Relaxed structures: R-3m Sr3P2O8(0001) on P63/mmc GaS(0001)

3 cells of Sr3P2O8(0001) on 7 of GaS(0001), with [1-100] along [5-4-10]; the film is strained by +1.9% and +1.9% in the plane and −0.8% along its normal. The learned potential PET-MAD placed the film on the substrate, for up to three pairs of terminations. DFT then relaxed up to 6 Å on each side of the interface, with the rest of the substrate held and the rest of the film rigid, and the same atoms of each slab alone.

The interface (42 Ga, 72 O, 18 P, 42 S and 27 Sr atoms), relaxed in r2SCAN+rVV10:
201
Lattice="-1.7892 9.2969 0 -7.1568 -6.198 0 0 0 56" pbc="T T F"
S -7.157 -4.129 7.612
S -5.368 -1.03 7.612
S -1.789 -1.03 7.612
S -7.157 2.069 7.612
S -3.578 2.069 7.612
S -5.367 5.168 7.612
S -1.789 5.168 7.612
Ga -7.157 -2.063 8.692
Ga -3.579 -2.063 8.692
Ga -5.368 1.036 8.692
Ga -1.789 1.036 8.692
Ga -7.157 4.135 8.692
Ga -3.579 4.135 8.692
Ga -1.789 7.234 8.692
Ga -7.155 -2.067 11.138
Ga -3.576 -2.066 11.138
Ga -5.366 1.032 11.138
Ga -1.787 1.032 11.138
Ga -7.155 4.131 11.138
Ga -3.576 4.131 11.138
Ga -1.787 7.23 11.138
S -7.157 -4.132 12.214
S -5.368 -1.033 12.214
S -1.789 -1.033 12.214
S -7.157 2.066 12.214
S -3.578 2.066 12.214
S -5.368 5.165 12.214
S -1.789 5.165 12.214
S -7.157 -2.066 15.366
S -3.578 -2.066 15.366
S -5.368 1.033 15.366
S -1.789 1.033 15.366
S -7.157 4.132 15.366
S -3.578 4.132 15.366
S -1.789 7.231 15.366
Ga -7.157 -4.132 16.439
Ga -5.368 -1.033 16.439
Ga -1.789 -1.033 16.439
Ga -7.157 2.066 16.439
Ga -3.578 2.066 16.439
Ga -5.368 5.165 16.439
Ga -1.789 5.165 16.439
Ga -7.157 -4.132 18.876
Ga -5.368 -1.033 18.876
Ga -1.789 -1.033 18.876
Ga -7.157 2.066 18.876
Ga -3.578 2.066 18.876
Ga -5.368 5.165 18.876
Ga -1.789 5.165 18.876
S -7.157 -2.066 19.95
S -3.578 -2.066 19.95
S -5.368 1.033 19.95
S -1.789 1.033 19.95
S -7.157 4.132 19.95
S -3.578 4.132 19.95
S -1.789 7.231 19.95
S -7.157 -4.132 23.101
S -5.368 -1.033 23.101
S -1.789 -1.033 23.101
S -7.157 2.066 23.101
S -3.578 2.066 23.101
S -5.368 5.165 23.101
S -1.789 5.165 23.101
Ga -7.157 -2.067 24.16
Ga -3.584 -2.07 24.173
Ga -5.367 1.033 24.18
Ga -1.791 1.04 24.171
Ga -7.159 4.132 24.177
Ga -3.577 4.133 24.178
Ga -1.783 7.23 24.174
Ga -7.156 -2.073 26.585
Ga -3.621 -2.083 26.615
Ga -5.368 1.037 26.622
Ga -1.785 1.084 26.608
Ga -7.166 4.132 26.616
Ga -3.576 4.124 26.619
Ga -1.746 7.21 26.616
S -1.789 -1.031 27.599
S -7.153 -4.12 27.707
S -5.386 -1.033 27.698
S -7.147 2.075 27.708
S -3.585 2.069 27.709
S -5.369 5.153 27.696
S -1.778 5.154 27.695
Sr -7.257 -1.813 30.647
Sr -1.9 -0.771 30.708
Sr -5.471 3.349 30.651
O -5.349 -3.816 30.986
O -4.575 -1.422 31.018
O -6.475 0.843 31.008
O -8.164 2.712 31.017
O -2.805 3.733 30.953
O -1.778 6.514 31.031
O -3.569 1.338 31.077
O -1.11 1.877 31.058
O -4.677 6.011 31.077
P -7.855 1.293 31.549
P -4.287 -2.843 31.557
P -2.497 2.341 31.56
O -7.277 -1.767 32.94
O -5.499 3.389 32.939
Sr -3.055 5.366 32.949
Sr -6.624 -4.91 32.95
O -1.911 -0.741 32.97
Sr -4.904 0.229 32.956
O -4.356 -2.84 33.096
O -7.839 1.303 33.091
O -2.508 2.44 33.097
P -7.267 -1.799 34.475
P -1.899 -0.766 34.499
P -5.479 3.365 34.474
O -6.966 -3.238 34.958
O -6.173 -0.827 34.983
O -3.294 -0.315 35
O -0.805 0.213 34.994
O -5.168 1.928 34.958
O -6.871 3.812 34.987
O -4.389 4.345 34.974
O -1.5 4.853 34.986
O -3.382 7.09 34.976
Sr -4.283 -2.837 35.506
Sr -7.861 1.294 35.506
Sr -2.494 2.327 35.506
Sr -6.668 -4.903 37.03
Sr -4.879 0.262 37.03
Sr -3.09 5.427 37.03
O -5.856 -2.207 37.58
O -2.951 -1.789 37.576
O -7.619 -0.383 37.576
O -2.251 0.65 37.576
O -6.529 2.343 37.576
O -4.067 2.957 37.58
O -1.162 3.376 37.576
O -5.829 4.782 37.576
O -2.278 8.123 37.58
P -7.265 -1.804 38.093
P -1.898 -0.771 38.093
P -5.476 3.361 38.093
O -6.672 -4.903 39.441
O -4.883 0.262 39.441
O -3.093 5.426 39.441
Sr -4.28 -2.838 39.532
Sr -7.859 1.294 39.532
Sr -2.491 2.327 39.532
O -7.268 -1.803 39.621
O -1.9 -0.77 39.621
O -5.479 3.362 39.621
P -6.67 -4.903 40.97
P -4.88 0.262 40.97
P -3.091 5.427 40.97
O -5.613 -3.888 41.484
O -4.529 -1.16 41.486
O -6.286 0.671 41.487
O -3.824 1.277 41.484
O -0.919 1.704 41.487
O -8.107 2.972 41.486
O -2.739 4.005 41.486
O -4.497 5.836 41.487
O -2.035 6.442 41.484
Sr -7.265 -1.805 42.033
Sr -1.897 -0.771 42.033
Sr -5.476 3.36 42.033
Sr -4.283 -2.837 43.557
Sr -7.861 1.295 43.557
Sr -2.494 2.328 43.557
O -6.972 -3.469 44.085
O -5.966 -0.721 44.083
O -3.483 -0.19 44.086
O -0.599 0.312 44.083
O -5.183 1.695 44.085
O -7.061 3.942 44.086
O -4.177 4.444 44.083
O -1.694 4.975 44.086
O -3.393 6.86 44.085
P -6.667 -4.904 44.582
P -4.878 0.261 44.582
P -3.089 5.426 44.582
O -4.282 -2.843 45.957
O -7.86 1.289 45.957
O -2.493 2.322 45.957
O -6.668 -4.905 46.115
Sr -7.261 -1.804 46.114
Sr -1.894 -0.771 46.114
O -4.879 0.26 46.115
Sr -5.472 3.361 46.114
O -3.09 5.425 46.115
P -4.281 -2.838 47.498
P -7.86 1.293 47.498
P -2.492 2.326 47.498
O -5.675 -2.427 48.029
O -3.231 -1.833 48.025
O -7.515 -0.117 48.032
O -2.147 0.916 48.032
O -6.809 2.299 48.025
O -3.885 2.738 48.029
O -1.442 3.332 48.025
O -5.726 5.048 48.032
O -2.096 7.903 48.029
Sr -6.668 -4.907 48.393
Sr -4.879 0.258 48.393
Sr -3.089 5.423 48.393

The strained slab of R-3m Sr3P2O8(0001) alone (72 O, 18 P and 27 Sr atoms), relaxed in r2SCAN+rVV10:
117
Lattice="-1.7892 9.2969 0 -7.1568 -6.198 0 0 0 32" pbc="T T F"
Sr -7.265 -1.807 7.138
Sr -1.897 -0.774 7.138
Sr -5.475 3.358 7.138
O -5.353 -3.822 7.501
O -4.595 -1.424 7.474
O -6.475 0.853 7.513
O -3.564 1.343 7.501
O -1.107 1.886 7.515
O -8.173 2.708 7.472
O -2.805 3.741 7.473
O -4.686 6.018 7.513
O -1.774 6.508 7.503
P -4.285 -2.835 8.028
P -7.863 1.298 8.029
P -2.496 2.33 8.029
Sr -6.655 -4.928 9.424
O -7.279 -1.779 9.412
O -1.912 -0.746 9.412
Sr -4.867 0.237 9.424
O -5.491 3.387 9.412
Sr -3.079 5.401 9.424
O -4.302 -2.806 9.568
O -7.879 1.329 9.568
O -2.515 2.362 9.568
P -7.268 -1.799 10.947
P -1.901 -0.766 10.947
P -5.479 3.366 10.947
O -6.963 -3.237 11.431
O -6.176 -0.822 11.446
O -0.809 0.211 11.446
O -5.174 1.928 11.431
O -4.387 4.343 11.447
O -3.385 7.093 11.431
O -3.293 -0.315 11.453
O -6.872 3.817 11.453
O -1.504 4.85 11.452
Sr -4.284 -2.837 11.975
Sr -7.863 1.295 11.975
Sr -2.495 2.328 11.975
Sr -6.67 -4.902 13.499
Sr -4.881 0.263 13.499
Sr -3.091 5.428 13.499
O -5.858 -2.207 14.049
O -2.953 -1.788 14.045
O -7.62 -0.382 14.045
O -2.253 0.651 14.045
O -6.531 2.344 14.045
O -4.068 2.958 14.049
O -1.163 3.377 14.045
O -5.831 4.783 14.045
O -2.279 8.123 14.049
P -7.267 -1.803 14.562
P -1.899 -0.77 14.562
P -5.478 3.362 14.562
O -6.673 -4.903 15.91
O -4.884 0.262 15.91
O -3.095 5.427 15.91
Sr -4.282 -2.837 16.001
Sr -7.86 1.295 16.001
Sr -2.493 2.328 16.001
O -7.269 -1.803 16.091
O -1.902 -0.769 16.091
O -5.48 3.362 16.091
P -6.671 -4.902 17.439
P -4.882 0.263 17.439
P -3.093 5.428 17.439
O -5.615 -3.887 17.953
O -4.53 -1.159 17.955
O -6.288 0.671 17.957
O -3.826 1.278 17.953
O -0.92 1.704 17.957
O -8.108 2.973 17.955
O -2.741 4.006 17.955
O -4.499 5.837 17.957
O -2.036 6.443 17.953
Sr -7.266 -1.804 18.503
Sr -1.899 -0.771 18.503
Sr -5.477 3.361 18.503
Sr -4.284 -2.836 20.026
Sr -7.863 1.296 20.026
Sr -2.495 2.329 20.026
O -6.973 -3.469 20.554
O -5.968 -0.72 20.552
O -3.484 -0.19 20.555
O -0.6 0.313 20.552
O -5.184 1.696 20.554
O -7.063 3.942 20.555
O -4.178 4.445 20.552
O -1.695 4.975 20.555
O -3.395 6.861 20.554
P -6.669 -4.903 21.051
P -4.88 0.262 21.051
P -3.09 5.427 21.051
O -4.284 -2.842 22.426
O -7.862 1.29 22.426
O -2.494 2.323 22.426
O -6.67 -4.904 22.584
Sr -7.263 -1.803 22.583
Sr -1.895 -0.77 22.583
O -4.88 0.261 22.584
Sr -5.474 3.362 22.583
O -3.091 5.426 22.584
P -4.283 -2.838 23.967
P -7.861 1.294 23.967
P -2.493 2.327 23.967
O -5.676 -2.426 24.498
O -3.232 -1.833 24.494
O -7.517 -0.116 24.501
O -2.149 0.917 24.501
O -6.811 2.299 24.494
O -3.887 2.738 24.498
O -1.443 3.332 24.494
O -5.727 5.049 24.501
O -2.098 7.903 24.498
Sr -6.669 -4.906 24.862
Sr -4.88 0.259 24.862
Sr -3.091 5.424 24.862
